Relaxed structures from a DFT study of Cr on Ru's site at the prismatic ⟨a⟩ edge dislocation in Ru (P63/mmc)

They can include metastable forms and reference structures, such as a clean host or a free molecule. Learned potentials proposed many of the starting structures, and made any amorphous part.

The defect in the dipole's cell (CrRu647), relaxed in PBEsol with the first 418 atoms held:
648
Lattice="36.5623 0 0 1.2785 27.9945 0 0 0 8.4954" pbc="T T T"
Ru 30.333 1.317 0.001
Ru 19.19 1.385 0.001
Ru 33.139 1.44 0.001
Ru 16.396 1.511 0.001
Ru 13.59 1.647 0.001
Ru 35.95 1.571 0.001
Ru 2.203 1.706 0.001
Ru 5.069 1.844 0.001
Ru 10.767 1.772 0.001
Ru 7.897 1.909 0.001
Ru 26.142 3.534 0.001
Ru 20.654 3.629 0.001
Ru 23.401 3.554 0.001
Ru 28.887 3.576 0.001
Ru 17.89 3.741 0.001
Ru 31.65 3.666 0.001
Ru 34.426 3.784 0.001
Ru 0.657 3.914 0.001
Ru 15.121 3.865 0.001
Ru 12.313 3.998 0.001
Ru 3.474 4.056 0.001
Ru 9.509 4.143 0.001
Ru 6.395 4.243 0.001
Ru 22.066 5.915 0.001
Ru 24.777 5.869 0.001
Ru 27.488 5.876 0.001
Ru 30.207 5.932 0.001
Ru 19.352 6 0.001
Ru 32.933 6.026 0.001
Ru 16.627 6.112 0.001
Ru 35.669 6.143 0.001
Ru 13.882 6.231 0.001
Ru 1.887 6.271 0.001
Ru 4.671 6.44 0
Ru 8.126 6.424 0.002
Ru 11.076 6.373 0.001
Ru 23.445 8.224 0.001
Ru 26.122 8.202 0.002
Ru 28.802 8.229 0.001
Ru 20.774 8.295 0.001
Ru 31.477 8.304 0.001
Ru 18.115 8.397 0.001
Ru 34.137 8.417 0.001
Ru 15.479 8.521 0.001
Ru 36.764 8.554 0.001
Ru 2.775 8.739 0.001
Ru 12.884 8.674 0.001
Ru 5.314 8.927 0
Ru 10.343 8.872 0.001
Ru 7.816 8.973 0
Ru 16.89 10.828 0.001
Ru 35.343 10.842 0.001
Ru 1.378 11.002 0.001
Ru 14.286 10.968 0.001
Ru 11.699 11.111 0
Ru 3.963 11.15 0
Ru 9.12 11.232 0
Ru 6.54 11.268 0
Ru 15.657 13.281 0.001
Ru 36.562 13.297 0.001
Ru 2.6 13.446 0.001
Ru 13.059 13.422 0.001
Ru 10.453 13.534 0
Ru 5.211 13.555 0
Ru 7.834 13.588 0
Ru 1.245 15.732 0.001
Ru 14.404 15.726 0.001
Ru 3.868 15.844 0.001
Ru 11.784 15.834 0.001
Ru 6.508 15.903 0
Ru 9.151 15.898 0
Ru 2.503 18.141 0.001
Ru 13.133 18.141 0.001
Ru 5.159 18.216 0.001
Ru 7.822 18.243 0
Ru 10.483 18.217 0.001
Ru 1.092 20.422 0.001
Ru 14.523 20.439 0.001
Ru 3.776 20.514 0.001
Ru 11.845 20.524 0.001
Ru 6.469 20.566 0.001
Ru 9.158 20.57 0.001
Ru 15.982 22.708 0.001
Ru 36.162 22.677 0.001
Ru 2.343 22.786 0.001
Ru 13.249 22.813 0.001
Ru 5.077 22.868 0.001
Ru 7.804 22.904 0.001
Ru 10.526 22.884 0.001
Ru 37.432 25.022 0.001
Ru 3.651 25.136 0.001
Ru 14.694 25.067 0.001
Ru 6.417 25.216 0.001
Ru 9.171 25.229 0.001
Ru 11.925 25.176 0.001
Ru 33.114 27.098 0.001
Ru 18.981 27.157 0.001
Ru 35.924 27.229 0.001
Ru 16.175 27.292 0.001
Ru 2.173 27.36 0.001
Ru 13.38 27.418 0.001
Ru 4.981 27.483 0.001
Ru 10.567 27.534 0.001
Ru 7.786 27.562 0.001
Ru 31.766 0.639 2.125
Ru 17.763 0.703 2.125
Ru 14.957 0.839 2.125
Ru 34.579 0.771 2.125
Ru 0.827 0.902 2.125
Ru 3.659 1.037 2.125
Ru 12.157 0.965 2.125
Ru 6.496 1.134 2.125
Ru 9.307 1.102 2.125
Ru 22.014 2.82 2.125
Ru 24.768 2.768 2.125
Ru 27.522 2.782 2.125
Ru 19.245 2.928 2.125
Ru 30.288 2.863 2.125
Ru 16.472 3.05 2.125
Ru 33.07 2.978 2.125
Ru 35.86 3.106 2.125
Ru 2.108 3.243 2.125
Ru 13.678 3.187 2.125
Ru 10.872 3.315 2.124
Ru 4.968 3.399 2.125
Ru 7.934 3.515 2.124
Ru 23.413 5.112 2.125
Ru 26.134 5.093 2.125
Ru 28.861 5.13 2.125
Ru 20.689 5.183 2.125
Ru 31.595 5.213 2.125
Ru 17.957 5.288 2.125
Ru 34.339 5.323 2.125
Ru 0.541 5.446 2.125
Ru 15.217 5.404 2.125
Ru 12.43 5.527 2.125
Ru 3.346 5.568 2.125
Ru 6.318 5.638 2.125
Ru 9.603 5.611 2.124
Ru 24.779 7.427 2.125
Ru 27.469 7.432 2.125
Ru 22.092 7.472 2.125
Ru 30.161 7.484 2.125
Ru 19.414 7.556 2.125
Ru 32.845 7.577 2.125
Ru 16.748 7.666 2.125
Ru 35.508 7.695 2.125
Ru 1.57 7.84 2.125
Ru 14.112 7.795 2.125
Ru 4.108 8.04 2.125
Ru 6.596 8.019 2.122
Ru 11.534 7.96 2.124
Ru 9.025 8.075 2.125
Ru 18.169 9.961 2.125
Ru 34.069 9.974 2.125
Ru 15.552 10.085 2.125
Ru 36.681 10.11 2.125
Ru 12.957 10.219 2.124
Ru 2.706 10.267 2.124
Ru 5.28 10.43 2.124
Ru 10.38 10.374 2.124
Ru 7.823 10.495 2.124
Ru 16.926 12.399 2.125
Ru 35.298 12.409 2.125
Ru 14.328 12.541 2.125
Ru 1.331 12.571 2.125
Ru 3.927 12.704 2.124
Ru 11.735 12.678 2.124
Ru 6.529 12.803 2.124
Ru 9.135 12.777 2.124
Ru 15.679 14.852 2.125
Ru 36.534 14.86 2.125
Ru 2.579 14.997 2.124
Ru 13.073 14.981 2.124
Ru 5.198 15.096 2.124
Ru 7.83 15.126 2.124
Ru 10.457 15.081 2.124
Ru 1.212 17.295 2.125
Ru 14.427 17.294 2.125
Ru 3.847 17.399 2.124
Ru 11.796 17.395 2.124
Ru 6.497 17.454 2.124
Ru 9.149 17.451 2.124
Ru 2.46 19.695 2.125
Ru 13.163 19.7 2.124
Ru 5.136 19.769 2.124
Ru 7.815 19.795 2.124
Ru 10.493 19.772 2.124
Ru 1.005 21.973 2.125
Ru 14.585 21.995 2.125
Ru 3.73 22.066 2.125
Ru 6.45 22.121 2.124
Ru 9.16 22.127 2.124
Ru 11.872 22.081 2.124
Ru 36.076 24.216 2.125
Ru 2.289 24.333 2.125
Ru 16.049 24.255 2.125
Ru 5.052 24.422 2.124
Ru 10.537 24.442 2.125
Ru 13.284 24.367 2.125
Ru 7.796 24.463 2.124
Ru 34.553 26.429 2.125
Ru 17.544 26.485 2.125
Ru 14.748 26.611 2.125
Ru 37.363 26.559 2.125
Ru 3.606 26.682 2.125
Ru 11.949 26.733 2.125
Ru 6.4 26.777 2.125
Ru 9.174 26.795 2.124
Ru 30.333 1.317 4.249
Ru 19.19 1.385 4.249
Ru 33.139 1.44 4.249
Ru 16.396 1.511 4.249
Ru 13.59 1.647 4.249
Ru 35.95 1.571 4.249
Ru 2.203 1.706 4.249
Ru 5.069 1.844 4.248
Ru 10.767 1.772 4.249
Ru 7.897 1.909 4.248
Ru 26.142 3.534 4.249
Ru 20.654 3.629 4.249
Ru 23.401 3.554 4.249
Ru 28.887 3.576 4.249
Ru 17.89 3.741 4.249
Ru 31.65 3.666 4.249
Ru 34.426 3.784 4.249
Ru 0.657 3.914 4.249
Ru 15.121 3.864 4.249
Ru 12.313 3.998 4.249
Ru 3.474 4.056 4.248
Ru 9.509 4.143 4.249
Ru 6.395 4.243 4.249
Ru 22.066 5.915 4.249
Ru 24.777 5.869 4.249
Ru 27.488 5.876 4.249
Ru 30.207 5.932 4.249
Ru 19.352 6 4.249
Ru 32.933 6.026 4.249
Ru 16.627 6.112 4.249
Ru 35.669 6.143 4.249
Ru 13.882 6.231 4.248
Ru 1.887 6.271 4.248
Ru 4.671 6.439 4.248
Ru 8.126 6.424 4.25
Ru 11.076 6.373 4.249
Ru 23.445 8.224 4.249
Ru 26.122 8.202 4.249
Ru 28.802 8.229 4.249
Ru 20.774 8.295 4.249
Ru 31.477 8.304 4.249
Ru 18.115 8.397 4.249
Ru 34.137 8.417 4.249
Ru 15.479 8.521 4.249
Ru 36.764 8.554 4.249
Ru 2.775 8.739 4.248
Ru 12.884 8.674 4.248
Ru 5.314 8.927 4.248
Ru 10.343 8.872 4.249
Ru 7.816 8.973 4.247
Ru 16.89 10.828 4.249
Ru 35.343 10.842 4.249
Ru 1.378 11.002 4.248
Ru 14.286 10.968 4.249
Ru 11.699 11.111 4.248
Ru 3.963 11.15 4.248
Ru 9.12 11.232 4.248
Ru 6.54 11.268 4.248
Ru 15.657 13.281 4.249
Ru 36.562 13.297 4.249
Ru 2.6 13.446 4.248
Ru 13.059 13.422 4.248
Ru 10.453 13.534 4.248
Ru 5.211 13.555 4.248
Ru 7.834 13.588 4.248
Ru 1.245 15.732 4.248
Ru 14.404 15.726 4.248
Ru 3.868 15.844 4.248
Ru 11.784 15.834 4.248
Ru 6.508 15.903 4.248
Ru 9.151 15.898 4.248
Ru 2.503 18.141 4.248
Ru 13.133 18.141 4.248
Ru 5.159 18.216 4.248
Ru 7.822 18.243 4.248
Ru 10.483 18.217 4.248
Ru 1.092 20.422 4.249
Ru 14.523 20.439 4.248
Ru 3.776 20.514 4.248
Ru 11.845 20.524 4.248
Ru 6.469 20.566 4.248
Ru 9.158 20.57 4.248
Ru 15.982 22.708 4.249
Ru 36.162 22.677 4.249
Ru 2.343 22.786 4.249
Ru 13.249 22.813 4.248
Ru 5.077 22.868 4.248
Ru 7.804 22.904 4.248
Ru 10.526 22.884 4.248
Ru 37.432 25.022 4.249
Ru 3.651 25.136 4.249
Ru 14.694 25.067 4.249
Ru 6.417 25.216 4.248
Ru 9.171 25.229 4.248
Ru 11.925 25.176 4.248
Ru 33.114 27.098 4.249
Ru 18.981 27.157 4.249
Ru 35.924 27.229 4.249
Ru 16.175 27.292 4.249
Ru 2.173 27.36 4.249
Ru 13.38 27.418 4.249
Ru 4.981 27.483 4.249
Ru 10.567 27.534 4.248
Ru 7.786 27.562 4.248
Ru 31.766 0.639 6.373
Ru 17.763 0.703 6.373
Ru 14.957 0.839 6.372
Ru 34.579 0.771 6.373
Ru 0.827 0.902 6.372
Ru 3.659 1.037 6.372
Ru 12.157 0.965 6.373
Ru 6.496 1.134 6.372
Ru 9.307 1.102 6.372
Ru 22.014 2.82 6.373
Ru 24.768 2.768 6.373
Ru 27.522 2.782 6.373
Ru 19.245 2.928 6.373
Ru 30.288 2.863 6.373
Ru 16.472 3.05 6.373
Ru 33.07 2.978 6.373
Ru 35.86 3.106 6.372
Ru 2.108 3.243 6.372
Ru 13.678 3.187 6.373
Ru 10.872 3.315 6.372
Ru 4.968 3.399 6.372
Ru 7.934 3.515 6.372
Ru 23.413 5.112 6.373
Ru 26.134 5.093 6.373
Ru 28.861 5.13 6.373
Ru 20.689 5.183 6.373
Ru 31.595 5.213 6.373
Ru 17.957 5.288 6.373
Ru 34.339 5.323 6.372
Ru 0.541 5.446 6.372
Ru 15.217 5.404 6.373
Ru 12.43 5.527 6.373
Ru 3.346 5.568 6.373
Ru 6.318 5.638 6.373
Ru 9.602 5.611 6.372
Ru 24.779 7.427 6.373
Ru 27.469 7.432 6.373
Ru 22.092 7.472 6.373
Ru 30.161 7.484 6.373
Ru 19.414 7.556 6.373
Ru 32.845 7.577 6.372
Ru 16.748 7.666 6.373
Ru 35.508 7.695 6.373
Ru 1.57 7.84 6.373
Ru 14.112 7.795 6.372
Ru 4.108 8.04 6.372
Ru 6.596 8.019 6.37
Ru 11.534 7.96 6.372
Ru 9.025 8.075 6.372
Ru 18.169 9.961 6.373
Ru 34.069 9.974 6.373
Ru 15.552 10.085 6.372
Ru 36.681 10.11 6.372
Ru 12.957 10.219 6.372
Ru 2.706 10.267 6.372
Ru 5.28 10.43 6.371
Ru 10.38 10.374 6.372
Ru 7.823 10.495 6.371
Ru 16.926 12.399 6.372
Ru 35.298 12.409 6.372
Ru 14.328 12.541 6.372
Ru 1.331 12.571 6.372
Ru 3.927 12.704 6.372
Ru 11.735 12.678 6.372
Ru 6.529 12.803 6.371
Ru 9.135 12.777 6.371
Ru 15.679 14.852 6.372
Ru 36.534 14.86 6.372
Ru 2.579 14.997 6.372
Ru 13.073 14.981 6.372
Ru 5.198 15.096 6.371
Ru 7.83 15.126 6.372
Ru 10.457 15.081 6.371
Ru 1.212 17.295 6.372
Ru 14.427 17.294 6.372
Ru 3.847 17.399 6.372
Ru 11.796 17.395 6.372
Ru 6.497 17.454 6.372
Ru 9.149 17.451 6.372
Ru 2.46 19.695 6.372
Ru 13.163 19.7 6.372
Ru 5.136 19.769 6.372
Ru 7.815 19.795 6.372
Ru 10.493 19.772 6.372
Ru 1.005 21.973 6.372
Ru 14.585 21.995 6.372
Ru 3.73 22.066 6.372
Ru 6.45 22.121 6.372
Ru 9.16 22.127 6.372
Ru 11.872 22.081 6.372
Ru 36.076 24.216 6.373
Ru 2.289 24.333 6.372
Ru 16.049 24.255 6.372
Ru 5.052 24.422 6.372
Ru 10.537 24.442 6.372
Ru 13.284 24.367 6.372
Ru 7.796 24.463 6.372
Ru 34.553 26.429 6.373
Ru 17.544 26.485 6.372
Ru 14.748 26.611 6.372
Ru 37.363 26.559 6.372
Ru 3.606 26.682 6.372
Ru 11.949 26.733 6.372
Ru 6.4 26.777 6.372
Ru 9.174 26.795 6.372
Ru 24.765 1.2 0.002
Ru 27.54 1.22 0.001
Ru 21.992 1.26 0.001
Ru 24.788 10.546 0.001
Ru 27.44 10.545 0.001
Ru 22.142 10.602 0.002
Ru 30.089 10.602 0.002
Ru 19.509 10.702 0.002
Ru 32.725 10.706 0.001
Ru 23.479 12.915 0.001
Ru 26.106 12.874 0.001
Ru 28.738 12.905 0.001
Ru 20.864 13.016 0.001
Ru 31.355 13.005 0.001
Ru 18.257 13.144 0.001
Ru 33.964 13.142 0.001
Ru 24.802 15.222 0.002
Ru 27.405 15.198 0.002
Ru 22.201 15.318 0.002
Ru 30.007 15.3 0.001
Ru 32.603 15.432 0.001
Ru 19.609 15.454 0.001
Ru 17.011 15.596 0.001
Ru 35.199 15.592 0.001
Ru 26.11 17.514 0.022
Ru 23.558 17.622 0.003
Ru 28.648 17.576 0.002
Ru 31.224 17.738 0.002
Ru 20.981 17.776 0.003
Ru 18.386 17.91 0.001
Ru 33.813 17.89 0.001
Ru 15.769 18.034 0.001
Ru 36.428 18.025 0.001
Ru 22.405 20.035 0.01
Ru 27.317 19.963 0.032
Ru 29.814 19.963 0.004
Ru 19.827 20.2 0.001
Ru 32.359 20.163 0.002
Ru 17.192 20.329 0.002
Ru 34.988 20.304 0.002
Ru 27.659 22.336 0.004
Ru 24.334 22.369 0.007
Ru 30.601 22.432 0.002
Ru 21.509 22.467 0.002
Ru 18.722 22.591 0.001
Ru 33.401 22.554 0.002
Ru 26.02 24.463 0.001
Ru 28.972 24.601 0.002
Ru 23.071 24.674 0.003
Ru 20.261 24.808 0.001
Ru 31.836 24.757 0.002
Ru 17.468 24.945 0.001
Ru 34.643 24.894 0.001
Ru 24.636 26.886 0.002
Ru 27.443 26.859 0.002
Ru 21.786 27.026 0.002
Ru 30.282 26.96 0.002
Ru 26.152 0.433 2.125
Ru 23.373 0.457 2.126
Ru 28.957 0.514 2.125
Ru 20.562 0.575 2.125
Ru 23.454 9.78 2.125
Ru 26.115 9.755 2.125
Ru 28.779 9.783 2.125
Ru 20.803 9.853 2.125
Ru 31.433 9.858 2.125
Ru 24.786 12.098 2.125
Ru 27.43 12.095 2.125
Ru 22.154 12.166 2.125
Ru 30.067 12.159 2.125
Ru 19.534 12.27 2.125
Ru 32.689 12.27 2.125
Ru 26.102 14.414 2.125
Ru 28.724 14.447 2.125
Ru 23.484 14.461 2.125
Ru 20.877 14.575 2.125
Ru 31.334 14.557 2.125
Ru 18.28 14.714 2.125
Ru 33.934 14.706 2.125
Ru 27.391 16.737 2.125
Ru 24.816 16.769 2.125
Ru 22.24 16.889 2.125
Ru 29.965 16.858 2.125
Ru 19.651 17.028 2.125
Ru 32.553 17 2.125
Ru 17.048 17.167 2.125
Ru 35.153 17.159 2.125
Cr 26.102 19.008 2.124
Ru 23.641 19.13 2.125
Ru 28.57 19.076 2.124
Ru 21.061 19.32 2.125
Ru 31.145 19.269 2.125
Ru 33.724 19.447 2.125
Ru 18.465 19.474 2.125
Ru 15.823 19.598 2.125
Ru 36.36 19.582 2.125
Ru 25.819 21.496 2.124
Ru 22.853 21.622 2.126
Ru 29.297 21.555 2.127
Ru 32.056 21.732 2.125
Ru 20.058 21.764 2.125
Ru 17.311 21.883 2.125
Ru 34.834 21.856 2.125
Ru 27.554 23.741 2.126
Ru 24.448 23.836 2.125
Ru 30.466 23.947 2.126
Ru 21.627 23.995 2.125
Ru 18.82 24.13 2.125
Ru 33.285 24.086 2.125
Ru 26.047 26.074 2.126
Ru 23.18 26.214 2.125
Ru 28.87 26.152 2.126
Ru 20.35 26.347 2.125
Ru 31.739 26.294 2.125
Ru 24.765 1.2 4.249
Ru 27.54 1.22 4.249
Ru 21.992 1.26 4.249
Ru 24.788 10.546 4.249
Ru 27.44 10.545 4.249
Ru 22.142 10.602 4.249
Ru 30.089 10.602 4.249
Ru 19.509 10.702 4.249
Ru 32.725 10.706 4.249
Ru 23.479 12.915 4.25
Ru 26.106 12.874 4.249
Ru 28.738 12.904 4.249
Ru 20.864 13.016 4.249
Ru 31.355 13.005 4.249
Ru 18.257 13.144 4.249
Ru 33.963 13.142 4.248
Ru 24.801 15.222 4.248
Ru 27.405 15.198 4.248
Ru 22.201 15.318 4.249
Ru 30.007 15.3 4.249
Ru 32.603 15.432 4.249
Ru 19.609 15.454 4.249
Ru 17.011 15.596 4.249
Ru 35.199 15.592 4.249
Ru 26.109 17.514 4.23
Ru 23.558 17.622 4.247
Ru 28.649 17.576 4.248
Ru 31.224 17.738 4.248
Ru 20.981 17.776 4.248
Ru 18.386 17.91 4.25
Ru 33.813 17.89 4.249
Ru 15.769 18.034 4.248
Ru 36.428 18.025 4.248
Ru 22.405 20.034 4.242
Ru 27.318 19.962 4.213
Ru 29.814 19.962 4.244
Ru 19.827 20.2 4.249
Ru 32.359 20.163 4.248
Ru 17.192 20.328 4.248
Ru 34.987 20.304 4.248
Ru 27.657 22.337 4.249
Ru 24.338 22.369 4.246
Ru 30.601 22.432 4.249
Ru 21.509 22.467 4.249
Ru 18.722 22.591 4.249
Ru 33.401 22.554 4.249
Ru 28.972 24.601 4.249
Ru 23.072 24.674 4.249
Ru 20.261 24.808 4.249
Ru 31.836 24.757 4.249
Ru 17.468 24.944 4.248
Ru 34.643 24.894 4.249
Ru 24.636 26.886 4.249
Ru 27.443 26.859 4.249
Ru 21.786 27.026 4.248
Ru 30.282 26.96 4.249
Ru 24.913 19.907 4.251
Ru 26.021 24.463 4.252
Ru 26.152 0.433 6.373
Ru 23.374 0.457 6.373
Ru 28.958 0.515 6.373
Ru 20.561 0.575 6.373
Ru 23.453 9.78 6.373
Ru 26.115 9.755 6.373
Ru 28.779 9.783 6.373
Ru 20.803 9.854 6.373
Ru 31.433 9.859 6.373
Ru 24.786 12.1 6.373
Ru 27.429 12.097 6.373
Ru 22.153 12.164 6.373
Ru 30.067 12.157 6.372
Ru 19.533 12.27 6.373
Ru 32.69 12.269 6.373
Ru 26.102 14.414 6.373
Ru 28.724 14.448 6.373
Ru 23.483 14.463 6.373
Ru 20.877 14.573 6.373
Ru 31.334 14.556 6.373
Ru 18.279 14.714 6.373
Ru 33.934 14.705 6.373
Ru 27.391 16.735 6.373
Ru 24.816 16.766 6.373
Ru 22.238 16.884 6.373
Ru 29.967 16.856 6.372
Ru 19.651 17.028 6.373
Ru 32.553 17 6.372
Ru 17.047 17.167 6.373
Ru 35.153 17.159 6.373
Ru 26.119 19.026 6.372
Ru 23.591 19.12 6.373
Ru 28.61 19.081 6.372
Ru 21.055 19.322 6.373
Ru 31.151 19.268 6.373
Ru 33.729 19.447 6.373
Ru 18.459 19.473 6.373
Ru 15.823 19.598 6.372
Ru 36.36 19.583 6.373
Ru 22.857 21.616 6.372
Ru 25.834 21.577 6.378
Ru 29.294 21.558 6.374
Ru 32.058 21.731 6.373
Ru 20.057 21.764 6.373
Ru 17.311 21.883 6.373
Ru 34.833 21.856 6.373
Ru 27.564 23.741 6.373
Ru 24.431 23.84 6.373
Ru 30.467 23.947 6.373
Ru 21.629 23.995 6.373
Ru 18.819 24.13 6.373
Ru 33.286 24.086 6.373
Ru 26.046 26.077 6.373
Ru 23.177 26.217 6.373
Ru 28.871 26.154 6.373
Ru 20.351 26.347 6.372
Ru 31.74 26.294 6.373
Ru 24.914 19.906 8.494
